Relaxed point defects in Lu2Hf2O7 (C2/m)

Each is one defect in a periodic cell, named by the atoms that it adds and removes. Nearby atoms may have rearranged, and its site needn't be the most stable one. Unless it was free, the lattice is the bulk crystal's, which may come from another functional.

One interstitial Li atom (Hf12LiLu12O42, charge -1), loosely relaxed in r2SCAN:
67
Lattice="-0.9714 9.2981 5.4227 -0.9714 -9.2981 5.4227 10.2072 4.649 0.0171" pbc="T T T"
O 1.409 1.655 1.093
O 4.762 3.05 1.086
O 3.56 -0.001 1.465
O 6.928 4.603 1.466
Hf 1.363 0.016 2.158
Hf 4.793 4.682 2.177
O 6.332 -0.012 2.691
O 9.72 4.601 2.694
O 2.936 4.678 2.729
Hf 1.091 -4.689 3.218
Hf 4.494 -0.062 3.269
Hf 1.075 4.65 3.258
Hf 7.897 4.772 3.293
O 9.143 -0.016 3.919
O 2.295 -0.004 3.962
O 5.701 4.608 3.994
O 9.145 9.386 3.957
O 1.051 -6.323 4.292
O 1.075 -3.085 4.35
O 4.42 -1.718 4.296
O 1.08 3.004 4.312
O 4.454 7.679 4.308
O 4.464 1.545 4.387
O 7.87 3.07 4.438
O 1.101 6.283 4.351
O 7.927 -3.156 4.52
O 8.079 5.698 5.06
Lu 9.2 7.503 5.294
Lu 2.435 -7.527 5.441
Lu -0.968 -6.385 5.41
Lu -0.966 -2.943 5.393
Lu 2.414 -1.775 5.4
Lu 2.435 1.772 5.426
Lu 5.831 2.809 5.44
Lu -0.926 6.401 5.43
Lu 5.874 6.41 5.369
Lu 2.47 7.541 5.418
Lu 5.832 12.192 5.461
Lu 5.869 -2.815 5.554
O 7.106 -1.122 5.937
Li 8.076 4.304 6.223
O 7.176 7.818 6.317
O 0.329 -1.519 6.404
O 3.781 -3 6.501
O 3.819 3.053 6.483
O 3.888 6.295 6.497
O 0.455 7.683 6.502
O 0.451 1.726 6.553
O 7.244 10.981 6.553
O 7.325 1.752 6.651
O -0.818 4.634 6.843
O -0.8 -4.668 6.868
O 2.533 -0.007 6.885
O 6.046 4.606 6.9
Hf 7.207 9.325 7.548
Hf 7.165 -0.036 7.567
Hf 0.412 0.066 7.574
Hf 3.83 4.671 7.585
O 5.298 0.247 7.981
O 8.697 4.642 8.001
O 1.979 4.663 8.11
Hf 3.523 0.016 8.67
Hf 6.885 4.601 8.777
O 1.307 0.013 9.388
O 4.76 4.652 9.392
O 3.473 1.612 9.805
O 6.901 2.984 9.816

One interstitial Li atom (Hf12LiLu12O42, atomic moments summing to 0.4 μB), loosely relaxed in r2SCAN:
67
Lattice="-0.9714 9.2981 5.4227 -0.9714 -9.2981 5.4227 10.2072 4.649 0.0171" pbc="T T T"
O 1.427 1.689 1.107
O 4.783 3.043 1.081
O 6.933 4.605 1.421
O 3.543 -0.005 1.455
Hf 1.349 0.041 2.154
Hf 4.795 4.68 2.166
O 9.687 4.781 2.627
O 2.942 4.665 2.736
O 6.335 0.024 2.751
Hf 1.098 -4.685 3.24
Hf 4.476 -0.046 3.253
Hf 1.091 4.627 3.263
Hf 7.864 4.723 3.26
O 2.279 -0.008 3.957
O 9.128 -0.015 3.953
O 5.696 4.57 3.984
O 9.119 9.288 3.973
O 1.061 -6.323 4.295
O 4.437 -1.693 4.296
O 1.053 2.977 4.318
O 4.423 7.66 4.304
O 1.071 -3.073 4.355
O 7.914 -3.079 4.403
O 4.438 1.556 4.374
O 1.066 6.252 4.362
O 7.908 3.108 4.451
O 8.078 5.838 4.9
Lu 5.856 6.419 5.35
Lu 2.446 -7.525 5.439
Lu -0.953 -6.401 5.414
Lu -0.935 -2.926 5.399
Lu 2.421 -1.767 5.398
Lu 2.44 1.764 5.428
Lu 5.805 2.822 5.412
Lu -0.946 2.884 5.422
Lu -0.944 6.403 5.432
Lu 2.444 7.529 5.426
Lu 5.837 12.173 5.432
Lu 5.838 -2.875 5.48
Li 8.092 4.439 6.146
O 7.203 -1.456 6.332
O 0.36 -1.521 6.415
O 7.165 7.796 6.368
O 3.788 -3.015 6.471
O 3.826 3.049 6.479
O 3.883 6.298 6.497
O 0.406 7.705 6.494
O 0.48 1.742 6.612
O 7.274 1.702 6.563
O 7.242 10.981 6.558
O -0.804 -4.636 6.881
O 2.545 -0.005 6.887
O -0.825 4.645 6.874
O 6.061 4.623 6.861
Hf 7.195 0.034 7.59
Hf 0.426 0.055 7.592
Hf 3.819 4.67 7.572
Hf 7.197 9.325 7.575
O 8.694 4.652 7.934
O 5.332 0.137 8.075
O 1.976 4.674 8.108
Hf 3.516 -0.001 8.676
Hf 6.895 4.618 8.734
O 1.296 -0.005 9.403
O 4.771 4.642 9.366
O 3.47 1.609 9.785
O 6.917 2.985 9.775

One interstitial Li atom (Hf30LiLu30O105, charge +1), relaxed in r2SCAN:
166
Lattice="-12.6382 0 -5.4455 8.7477 0 -10.834 4.3738 -13.9471 -5.417" pbc="T T T"
Hf 1.841 -13.945 -19.53
O -0.005 -13.945 -18.987
Hf 1.546 -9.291 -18.437
O -0.631 -9.294 -17.736
O -1.88 -12.317 -17.367
O 1.525 -10.924 -17.359
O 1.521 -7.663 -17.356
O -1.878 -6.273 -17.357
O 4.931 -12.318 -17.348
Lu 2.907 -12.178 -16.279
Lu 9.722 -12.172 -16.259
Lu -0.495 -11.058 -16.282
Lu 6.315 -11.069 -16.262
Lu -0.494 -7.526 -16.277
Lu 2.906 -6.416 -16.274
Lu -3.883 -2.902 -16.266
O 0.887 -12.313 -15.198
O 7.714 -12.312 -15.182
O -2.512 -10.931 -15.199
O 11.098 -10.922 -15.182
O -2.517 -7.671 -15.199
O 4.288 -7.672 -15.193
O 0.893 -6.283 -15.185
O 0.887 -3.022 -15.188
O -2.509 -1.633 -15.188
O 4.296 -10.958 -15.148
O -3.78 -13.945 -14.815
O -0.363 -9.292 -14.825
O 6.44 -9.298 -14.812
O -3.761 -4.658 -14.824
O 3.042 -4.645 -14.817
Hf 7.686 -13.945 -14.11
Hf -2.541 -9.299 -14.119
Hf 4.27 -9.295 -14.11
Hf 11.076 -9.293 -14.094
Hf 0.866 -4.653 -14.105
O 5.817 -13.941 -13.611
O -4.39 -9.309 -13.577
O 9.226 -9.297 -13.556
O -0.98 -4.652 -13.562
O 5.822 -4.646 -13.557
O 2.426 -9.33 -13.547
Hf -6.233 -9.301 -13.023
Hf 0.568 -9.289 -13.028
Hf 7.381 -9.292 -13.014
Hf -2.828 -4.658 -13.019
Hf 3.974 -4.645 -13.013
Hf -6.225 0.001 -13.032
Hf 0.578 -0.001 -13.01
O -1.606 -9.295 -12.315
O 5.196 -9.305 -12.303
O -5.005 -4.654 -12.319
O 8.605 -4.652 -12.296
O 1.804 -4.642 -12.302
O -1.596 -0.001 -12.312
O 5.247 0 -12.335
O -6.259 -10.945 -11.958
O 0.525 -10.934 -11.964
O -6.254 -1.629 -11.95
O -2.86 -12.324 -11.932
O 7.359 -10.919 -11.92
O -6.251 -7.678 -11.937
O 0.552 -7.666 -11.941
O 7.349 -7.666 -11.931
O -2.853 -6.287 -11.941
O 3.951 -6.279 -11.938
O -2.847 -3.026 -11.94
O 3.96 -3.009 -11.936
O 0.556 -1.632 -11.934
O 7.405 -1.616 -11.913
O 4.041 -12.509 -11.703
Lu 1.889 -12.145 -10.867
Lu -1.481 -11.055 -10.861
Lu -1.467 -7.531 -10.857
Lu -4.869 -6.421 -10.859
Lu 1.936 -6.414 -10.853
Lu -4.868 -2.887 -10.866
Lu -1.466 -1.77 -10.861
Lu -4.872 -12.176 -10.848
Lu 8.75 -12.176 -10.846
Lu -8.258 -11.045 -10.849
Lu 5.37 -11.016 -10.827
Lu 5.338 -7.517 -10.847
Lu 8.74 -6.423 -10.838
Lu 1.942 -2.877 -10.845
Lu 5.349 -1.775 -10.842
O -6.881 -12.309 -9.769
O -0.069 -12.323 -9.781
O 6.723 -12.314 -9.752
O -3.486 -10.923 -9.773
O 3.29 -10.878 -9.821
O -3.48 -7.661 -9.765
O 3.327 -7.643 -9.751
O -6.892 -6.272 -9.785
O -0.086 -6.271 -9.778
O 6.722 -6.279 -9.76
O -6.885 -3.011 -9.779
O 6.726 -3.022 -9.763
O -3.487 -1.631 -9.782
O 3.338 -1.63 -9.766
O -0.075 -2.985 -9.728
O -8.135 -9.288 -9.407
O -1.33 -9.301 -9.399
O 5.472 -9.289 -9.384
O -4.737 -4.653 -9.409
O 2.067 -4.646 -9.395
O -1.342 0 -9.41
O 5.482 0.001 -9.397
Hf 6.729 -13.943 -8.674
Hf -3.507 -9.293 -8.688
Hf 3.293 -9.279 -8.685
Hf 6.702 -4.653 -8.676
Hf -6.915 -4.645 -8.703
Hf -0.103 -4.649 -8.692
Hf -3.514 0.001 -8.71
O -8.763 -4.636 -8.159
O -5.354 -9.296 -8.146
O 1.449 -9.296 -8.137
O 4.852 -4.652 -8.139
O -1.947 -4.616 -8.129
O -5.357 0 -8.142
Hf -0.4 -9.302 -7.595
Hf -3.806 -4.66 -7.612
Hf 3.008 -4.657 -7.596
Hf -10.607 -4.648 -7.605
Hf -7.199 -0.001 -7.598
Hf -0.383 -0.001 -7.622
O -2.57 -9.304 -6.885
O 4.231 -9.297 -6.88
O -5.98 -4.653 -6.899
O 0.824 -4.642 -6.885
O -9.413 0 -6.89
O -2.56 0 -6.911
O 4.229 0 -6.884
O 3.033 -12.335 -6.494
O -0.415 -10.94 -6.521
O -0.423 -7.669 -6.518
O -3.823 -6.284 -6.527
O 2.974 -6.285 -6.516
O -10.632 -3.006 -6.537
O -3.85 -3.016 -6.545
O 2.988 -3.032 -6.498
O -7.236 -1.626 -6.517
O -0.333 -1.446 -6.295
Lu -2.487 -1.802 -5.452
Lu -2.438 -7.531 -5.436
Lu 4.367 -7.525 -5.422
Lu 0.962 -6.43 -5.429
Lu -5.857 -2.893 -5.443
Lu 0.999 -2.931 -5.409
Lu -9.247 -1.769 -5.429
Lu 4.376 -1.768 -5.428
Li -0.223 -0.008 -4.806
O -1.081 -3.059 -4.397
O -4.445 -1.623 -4.366
O 2.349 -7.666 -4.341
O -1.049 -6.297 -4.336
O 2.346 -1.62 -4.343
O 1.099 -4.656 -3.966
O -9.101 0.001 -3.979
O -2.219 0 -4.022
Hf -1.081 -4.663 -3.267
Hf -4.483 0 -3.279
O 0.397 -0.001 -3.013
O -6.313 -0.001 -2.724
Hf -1.374 -0.002 -2.149

One interstitial C atom (CHf12Lu12O42, charge +2), loosely relaxed in r2SCAN:
67
Lattice="-0.9714 9.2981 5.4227 -0.9714 -9.2981 5.4227 10.2072 4.649 0.0171" pbc="T T T"
O 1.285 1.64 1.105
O 4.77 2.998 1.128
O 3.483 0.041 1.484
O 6.949 4.58 1.524
Hf 1.338 0.021 2.201
Hf 4.753 4.665 2.17
O 6.302 0.201 2.532
O 2.866 4.628 2.543
O -0.47 -0.123 2.907
Hf 1.075 4.593 3.219
Hf 1.079 -4.634 3.285
Hf 4.502 0.047 3.263
Hf 7.869 4.639 3.344
O 9.08 0.068 3.939
O 2.359 0.022 3.975
O 5.664 4.698 3.996
O 9.151 9.147 4.064
O 7.811 -2.906 4.212
O 7.831 6.393 4.234
O 1.031 -2.97 4.33
O 4.563 -1.605 4.32
O 1.085 2.963 4.296
O 4.284 7.641 4.256
O 0.998 -6.255 4.362
O 1.07 6.187 4.352
O 4.54 1.626 4.454
O 7.809 3.081 4.626
Lu 5.791 6.599 5.33
Lu 5.853 -2.96 5.404
Lu -0.855 -2.868 5.399
Lu 2.488 -1.752 5.406
Lu 9.202 -1.756 5.39
Lu 2.468 1.782 5.434
Lu -0.868 6.307 5.433
Lu 2.358 7.579 5.42
Lu 2.367 -7.521 5.452
Lu -0.938 2.816 5.476
Lu 5.75 3.069 5.494
Lu 5.69 12.142 5.508
O 3.856 -3.057 6.448
O 7.303 10.992 6.352
O 0.481 -1.67 6.547
O 0.474 1.635 6.541
O 3.758 3.204 6.494
O 0.333 7.738 6.451
O 7.236 7.743 6.48
O 7.267 -1.9 6.607
O 3.722 6.416 6.553
O 5.891 5.018 6.797
O -1.015 -4.622 6.88
O 2.592 0.004 6.872
O -0.768 4.656 6.876
O 7.005 1.576 7.078
Hf 7.2 9.382 7.534
Hf 0.404 -0.01 7.581
Hf 3.762 4.793 7.623
Hf 7.18 -0.405 7.82
C 6.812 2.589 7.861
O 8.73 4.643 8.085
O 5.339 -0.199 8.277
O 2.004 4.739 8.38
Hf 6.863 4.806 8.48
Hf 3.447 0.006 8.687
O 7.061 2.526 9.126
O 1.275 0.051 9.389
O 4.889 4.51 9.39
O 3.423 1.629 9.775

One interstitial C atom (CHf12Lu12O42, charge +4), loosely relaxed in r2SCAN:
67
Lattice="-0.9714 9.2981 5.4227 -0.9714 -9.2981 5.4227 10.2072 4.649 0.0171" pbc="T T T"
O 1.382 1.721 1.137
O 4.774 3.093 1.093
O 3.562 0.029 1.52
O 6.984 4.677 1.461
Hf 4.751 4.749 2.117
Hf 1.386 0.062 2.183
O 2.866 4.769 2.562
O -0.411 0.011 2.881
O 6.4 0.363 2.985
Hf 1.083 4.712 3.241
Hf 7.925 4.721 3.245
Hf 4.502 0.169 3.324
O 9.247 -0.025 3.921
O 5.692 4.725 3.915
O 2.311 0.078 4.006
O 9.034 9.254 3.96
O 1.328 -3.137 4.169
O 1.075 -6.367 4.253
O 7.912 -3.081 4.31
O 7.767 6.369 4.289
O 4.557 -1.474 4.363
O 7.926 3.038 4.405
O 1.043 3.113 4.366
O 1.029 6.261 4.384
O 4.423 7.626 4.373
O 4.31 1.809 4.482
Lu -0.648 -2.853 5.128
Lu 5.931 3.008 5.113
Lu -0.921 -6.452 5.31
Lu 5.874 -2.872 5.387
Lu 2.541 -1.736 5.382
Lu 2.266 1.723 5.433
Lu 9.184 7.526 5.442
Lu 2.429 -7.501 5.496
Lu 5.811 6.436 5.464
Lu 2.378 7.512 5.525
Lu 9.21 11.109 5.456
Lu 5.825 12.18 5.509
O 0.538 -1.69 6.407
O 0.283 1.499 6.427
O 3.924 -2.921 6.486
O 0.377 7.741 6.498
O 7.284 -1.73 6.597
O 3.771 6.272 6.648
O 7.137 7.697 6.562
O 7.255 10.983 6.563
O -1.042 -4.381 6.829
O 5.827 4.529 6.8
O -0.85 4.643 6.826
O 2.532 0.01 6.917
O 6.498 1.721 6.869
O 4.336 2.321 7.212
C 5.296 1.517 7.361
Hf 0.327 -0.104 7.531
Hf 7.344 -0.125 7.6
O 1.982 4.05 7.646
Hf 3.838 4.602 7.602
Hf 7.194 9.345 7.626
O 5.21 0.37 7.97
O 8.661 4.382 7.975
Hf 0.242 4.494 8.513
Hf 6.884 4.594 8.634
Hf 3.24 -0.037 8.806
O 1.265 -0.032 9.389
O 4.64 4.703 9.377
O 6.78 2.979 9.711
O 3.489 1.524 9.911

One interstitial C atom (CHf12Lu12O42, charge +1, atomic moments summing to 0.6 μB), loosely relaxed in r2SCAN:
67
Lattice="-0.9714 9.2981 5.4227 -0.9714 -9.2981 5.4227 10.2072 4.649 0.0171" pbc="T T T"
O 1.312 1.639 1.099
O 4.795 3.009 1.098
O 3.492 0.042 1.489
O 6.959 4.592 1.523
Hf 1.337 0.019 2.19
Hf 4.785 4.654 2.183
O 6.307 0.181 2.573
O 2.911 4.578 2.618
O -0.473 -0.118 2.883
Hf 1.097 4.568 3.23
Hf 1.063 -4.62 3.283
Hf 4.503 0.026 3.283
Hf 7.864 4.599 3.363
O 9.073 0.05 3.949
O 2.352 0.003 3.97
O 5.68 4.677 4.009
O 9.145 9.163 4.041
O 4.295 7.624 4.244
O 1.024 -6.262 4.34
O 7.856 -3.062 4.301
O 4.546 -1.633 4.319
O 1.049 2.915 4.266
O 7.852 6.315 4.309
O 1.007 -2.983 4.365
O 1.08 6.171 4.362
O 4.554 1.564 4.524
O 7.8 3.041 4.609
Lu 5.804 6.574 5.344
Lu 5.863 -2.955 5.419
Lu 2.474 -1.764 5.412
Lu 9.215 -1.784 5.376
Lu 2.462 1.789 5.423
Lu -0.903 6.341 5.378
Lu 2.362 7.58 5.413
Lu 5.721 12.163 5.445
Lu 2.388 -7.524 5.452
Lu -0.898 -2.883 5.474
Lu -0.95 2.829 5.47
Lu 5.759 3.028 5.6
O 3.671 3.311 6.384
O 0.325 7.755 6.417
O 7.218 7.797 6.448
O 7.296 11.032 6.389
O 3.847 -3.049 6.479
O 7.261 -1.784 6.542
O 0.481 -1.656 6.557
O 0.492 1.675 6.551
O 3.75 6.481 6.579
O 5.885 5.009 6.819
O -0.906 -4.68 6.875
O 2.592 0.011 6.867
O -0.787 4.686 6.87
O 7.25 1.641 7.038
Hf 7.2 9.41 7.538
Hf 0.402 0.016 7.575
Hf 3.755 4.829 7.604
Hf 7.205 -0.273 7.748
C 6.512 2.495 7.876
O 8.715 4.705 7.975
O 5.355 -0.221 8.24
O 1.975 4.801 8.33
Hf 6.871 4.679 8.502
Hf 3.474 -0.015 8.673
O 6.989 2.618 9.185
O 1.27 0.046 9.387
O 4.806 4.558 9.394
O 3.438 1.596 9.779

One interstitial C atom (CHf12Lu12O42, charge +3, atomic moments summing to 0.7 μB), loosely relaxed in r2SCAN:
67
Lattice="-0.9714 9.2981 5.4227 -0.9714 -9.2981 5.4227 10.2072 4.649 0.0171" pbc="T T T"
O 1.302 1.615 1.134
O 4.853 2.934 1.092
O 3.478 -0.015 1.454
O 6.976 4.573 1.471
Hf 4.722 4.605 2.096
Hf 1.327 -0.032 2.197
O 2.821 4.572 2.465
O 6.305 0.012 2.597
O -0.48 -0.138 2.927
Hf 4.464 -0.017 3.236
Hf 1.059 4.618 3.209
Hf 1.111 -4.668 3.269
Hf 7.849 4.624 3.307
O 9.098 0.087 3.942
O 5.605 4.659 3.917
O 2.325 -0.024 3.962
O 9.069 9.152 4.031
O 1.071 -2.979 4.282
O 7.808 -2.593 4.304
O 4.444 1.617 4.319
O 1.042 2.986 4.302
O 7.77 6.308 4.336
O 4.407 7.76 4.309
O 1.015 -6.213 4.438
O 4.521 -1.61 4.367
O 1.052 6.169 4.373
O 7.75 3.017 4.503
Lu -0.831 -2.798 5.291
Lu 5.69 2.985 5.342
Lu 5.73 6.443 5.28
Lu 2.394 -7.536 5.449
Lu 5.877 -2.903 5.445
Lu 2.49 -1.772 5.421
Lu 2.436 1.737 5.414
Lu -0.9 2.741 5.393
Lu 2.398 7.551 5.423
Lu -0.952 -6.319 5.514
Lu -0.875 6.224 5.538
Lu 5.801 12.142 5.452
O 7.231 10.758 6.375
O 3.858 -3.074 6.458
O 0.432 1.573 6.516
O 3.778 3.049 6.503
O 3.767 6.298 6.499
O 0.367 7.631 6.518
O 0.44 -1.676 6.555
O 7.259 -1.798 6.747
O 5.875 4.747 6.675
O -1.064 -4.453 6.865
O 2.529 -0.016 6.874
O -0.842 4.472 6.876
O 7.183 7.216 6.912
O 7.088 2.085 7.206
Hf 0.38 -0.038 7.605
Hf 3.815 4.672 7.604
Hf 7.185 9.174 7.619
Hf 7.174 -0.158 7.731
O 5.305 0.12 7.996
C 7.007 2.865 8.2
O 8.677 4.689 8.175
Hf 6.948 5.526 8.195
O 2.017 4.637 8.301
Hf 3.466 0.084 8.648
O 5.046 4.717 9.279
O 1.293 0.04 9.392
O 7.02 2.59 9.409
O 3.442 1.726 9.7

One interstitial Al atom (AlHf12Lu12O42, charge +1), loosely relaxed in r2SCAN:
67
Lattice="-0.9714 9.2981 5.4227 -0.9714 -9.2981 5.4227 10.2072 4.649 0.0171" pbc="T T T"
O 1.406 1.573 1.015
O 4.795 3.022 0.968
O 3.563 0 1.454
O 6.908 4.689 1.473
Hf 4.748 4.635 2.123
Hf 1.362 -0.025 2.159
O -0.463 0.064 2.734
O 2.893 4.623 2.664
O 6.322 0.116 2.805
Hf 1.087 -4.718 3.203
Hf 7.886 4.707 3.241
Hf 4.459 0.086 3.28
Hf 1.062 4.671 3.265
O 5.694 4.637 3.929
O 9.13 -0.047 3.96
O 2.273 0.053 3.972
O 9.067 9.315 3.954
O 7.781 -2.931 4.202
O 1.03 -6.358 4.274
O 1.091 -3.095 4.293
O 4.367 1.753 4.338
O 7.897 3.054 4.311
O 1.02 6.322 4.313
O 7.812 6.331 4.319
O 4.425 7.511 4.328
O 4.43 -1.543 4.362
O 1.081 3.104 4.443
Lu 5.919 2.894 5.325
Lu 2.401 -7.558 5.393
Lu 5.804 -2.833 5.413
Lu 2.407 -1.791 5.375
Lu 9.217 -1.831 5.384
Lu 9.245 1.713 5.364
Lu 9.218 7.539 5.433
Lu 2.392 1.735 5.469
Lu 5.846 6.345 5.464
Lu -0.977 6.463 5.46
Lu 2.407 7.473 5.491
Lu 5.925 12.241 5.501
O 7.195 1.482 6.34
O 7.174 10.796 6.416
O 3.791 -2.991 6.521
O 0.387 -1.692 6.464
O 0.333 1.534 6.473
O 3.788 6.221 6.536
O 7.194 7.625 6.529
O 7.237 -1.729 6.58
O 0.484 7.553 6.642
O 5.922 4.605 6.849
O -0.875 -4.693 6.878
O 2.484 -0.086 6.857
O 3.997 2.674 6.851
O -0.864 4.629 6.864
Hf 7.239 -0.056 7.547
Hf 0.297 -0.085 7.565
Hf 3.824 4.613 7.625
Hf 7.173 9.242 7.6
O 5.221 0.147 7.9
O 1.935 4.42 7.957
O 8.664 4.457 8.119
Al 5.029 1.954 8.218
Hf 3.361 -0.228 8.641
Hf 6.854 4.571 8.795
O 1.347 -0.044 9.366
O 4.626 4.765 9.434
O 3.663 1.554 9.519
O 7.112 3.568 10.454

One interstitial Al atom (AlHf12Lu12O42, charge -1), loosely relaxed in r2SCAN:
67
Lattice="-0.9714 9.2981 5.4227 -0.9714 -9.2981 5.4227 10.2072 4.649 0.0171" pbc="T T T"
O 1.36 1.591 1.052
O 4.818 2.918 1.171
O 3.526 -0.003 1.497
O 6.926 4.626 1.534
Hf 1.359 -0.003 2.175
Hf 4.746 4.594 2.177
O 6.343 0.118 2.704
O 2.888 4.542 2.699
O -0.472 -0.128 2.802
Hf 1.042 4.591 3.242
Hf 1.139 -4.575 3.282
Hf 4.5 0.035 3.296
Hf 7.879 4.645 3.333
O 2.322 0.032 3.972
O 9.128 0.081 3.984
O 5.695 4.739 3.974
O 9.088 9.212 3.996
O 7.835 -2.864 4.23
O 0.975 2.911 4.244
O 4.45 7.851 4.336
O 1.114 -6.21 4.353
O 1.034 -2.943 4.373
O 4.51 -1.544 4.428
O 4.505 1.619 4.448
O 1.061 6.205 4.359
O 7.899 6.31 4.355
O 7.816 3.074 4.545
Lu 2.443 -7.573 5.408
Lu -0.925 -6.41 5.372
Lu 2.429 1.834 5.409
Lu -0.943 6.398 5.392
Lu 5.841 6.579 5.36
Lu 2.438 7.57 5.412
Lu 5.748 12.205 5.443
Lu -0.934 -2.864 5.487
Lu 2.467 -1.719 5.463
Lu -0.947 2.882 5.475
Lu 5.749 3.027 5.506
Lu 5.832 -2.827 5.578
O 3.58 3.501 6.065
O 3.702 -3.214 6.365
O 0.394 7.687 6.472
O 7.234 7.827 6.451
O 7.266 11.05 6.517
O 0.461 -1.611 6.574
O 0.48 1.718 6.587
O 3.846 6.433 6.575
O 7.523 -1.966 6.658
O 7.066 1.505 6.766
O 6.017 4.999 6.806
O -0.883 -4.639 6.871
O 2.621 0.086 6.921
O -0.783 4.705 6.898
O 5.251 -1.037 7.529
Hf 0.419 0.05 7.634
Hf 3.86 4.725 7.568
Hf 7.221 9.406 7.597
Hf 7.104 -0.323 7.672
O 8.719 4.711 8.045
Al 5.94 2.084 8.211
O 2.03 4.758 8.237
Hf 3.859 0.039 8.543
Hf 6.859 4.784 8.604
O 1.17 0.007 9.459
O 4.763 4.757 9.496
O 6.93 2.959 9.572
O 3.422 1.623 9.758

One interstitial Al atom (AlHf12Lu12O42, charge -3), loosely relaxed in r2SCAN:
67
Lattice="-0.9714 9.2981 5.4227 -0.9714 -9.2981 5.4227 10.2072 4.649 0.0171" pbc="T T T"
O 4.8 2.963 1.051
O 1.438 1.683 1.156
O 6.892 4.596 1.442
O 3.502 -0.021 1.49
Hf 1.3 0.005 2.148
Hf 4.775 4.567 2.166
Hf 8.114 0.309 2.255
O 9.591 4.731 2.376
O 6.238 0.03 2.684
O 2.935 4.46 2.801
Hf 7.916 4.265 3.248
Hf 1.061 -4.644 3.268
Hf 4.413 0.01 3.317
Hf 1.048 4.564 3.254
O 8.036 2.281 3.408
O 5.755 4.445 3.937
O 9.085 9.285 3.934
O 9.14 -0.102 3.992
O 2.23 -0.007 3.965
O 0.99 -2.988 4.346
O 7.774 -2.963 4.252
O 4.493 7.617 4.291
O 4.382 1.63 4.424
O 0.946 2.948 4.389
O 1.093 6.157 4.381
O 1.131 -6.189 4.465
O 4.424 -1.581 4.452
O 7.83 6.027 4.561
Lu 9.176 1.856 5.346
Lu 9.209 11.088 5.308
Lu 2.433 -7.578 5.412
Lu -0.959 -6.469 5.381
Lu 5.817 -2.913 5.443
Lu 2.398 7.552 5.396
Lu 2.314 -1.756 5.514
Lu 2.363 1.794 5.521
Lu 5.749 2.924 5.544
Lu 5.865 6.526 5.531
Lu -0.927 2.826 5.65
Al 8.525 4.682 5.8
O 7.195 10.901 6.19
O 7.137 1.453 6.264
O 0.384 7.691 6.447
O 3.729 -3.066 6.542
O 7.248 -1.714 6.543
O 7.161 7.896 6.527
O 3.764 3.102 6.552
O 3.81 6.412 6.555
O 0.425 -1.731 6.797
O -0.845 -4.68 6.869
O 2.495 0.031 6.877
O -0.865 4.779 6.903
O 5.854 4.763 6.939
O 0.65 2.091 7.043
Hf 7.202 -0.045 7.533
Hf 0.252 0.149 7.622
Hf 3.787 4.763 7.627
O 5.328 -0.033 8.035
O 1.929 4.881 8.151
Hf 7.223 4.735 8.574
Hf 3.474 -0.023 8.656
O -1.106 0.193 9.092
O 1.454 -0.016 9.414
O 4.621 4.71 9.435
O 6.885 3.029 9.495
O 3.5 1.644 9.678
Lu 4.858 2.933 10.708

One interstitial Al atom (AlHf12Lu12O42, charge -2, atomic moments summing to 0.5 μB), loosely relaxed in r2SCAN:
67
Lattice="-0.9714 9.2981 5.4227 -0.9714 -9.2981 5.4227 10.2072 4.649 0.0171" pbc="T T T"
O 4.802 2.985 1.042
O 1.432 1.69 1.157
O 6.912 4.595 1.45
O 3.501 -0.02 1.494
Hf 1.319 0.016 2.158
Hf 4.776 4.585 2.164
Hf 8.117 0.309 2.251
O 9.634 4.737 2.548
O 6.247 0.022 2.691
O 2.936 4.484 2.788
Hf 1.07 -4.632 3.269
Hf 4.425 -0.004 3.307
Hf 7.899 4.258 3.253
Hf 1.056 4.567 3.251
O 8.039 2.279 3.413
O 5.753 4.482 3.94
O 9.154 -0.095 3.986
O 2.223 -0.003 3.988
O 9.08 9.265 3.951
O 7.777 -2.946 4.281
O 4.464 7.612 4.278
O 1.131 -6.22 4.411
O 1.012 -2.992 4.359
O 4.419 -1.6 4.433
O 4.381 1.626 4.397
O 0.957 2.95 4.376
O 1.084 6.178 4.359
O 7.866 5.997 4.619
Lu 9.171 1.827 5.336
Lu 9.214 11.1 5.314
Lu 2.436 -7.567 5.42
Lu -0.95 -6.456 5.383
Lu 2.393 7.547 5.405
Lu 5.825 -2.902 5.451
Lu 2.345 -1.753 5.509
Lu 2.382 1.796 5.502
Lu 5.738 2.9 5.508
Lu 5.838 6.543 5.51
Lu -0.972 2.897 5.599
Al 8.357 4.65 5.886
O 7.2 10.91 6.2
O 7.143 1.475 6.28
O 3.754 -3.047 6.55
O 3.789 3.098 6.542
O 0.375 7.698 6.46
O 7.15 7.916 6.493
O 7.251 -1.702 6.554
O 3.827 6.405 6.557
O 0.389 -1.658 6.711
O -0.842 -4.657 6.869
O 2.5 0.032 6.884
O 0.568 1.96 6.892
O -0.85 4.773 6.897
O 5.931 4.757 6.899
Hf 7.202 -0.034 7.541
Hf 3.809 4.754 7.622
Hf 0.245 0.124 7.672
O 5.332 -0.037 8.045
O 1.948 4.813 8.13
Hf 7.19 4.743 8.627
Hf 3.478 -0.022 8.654
O -1.13 0.172 9.121
O 1.434 -0.021 9.415
O 4.68 4.713 9.413
O 6.879 3.02 9.513
O 3.487 1.641 9.683
Lu 4.855 2.926 10.708
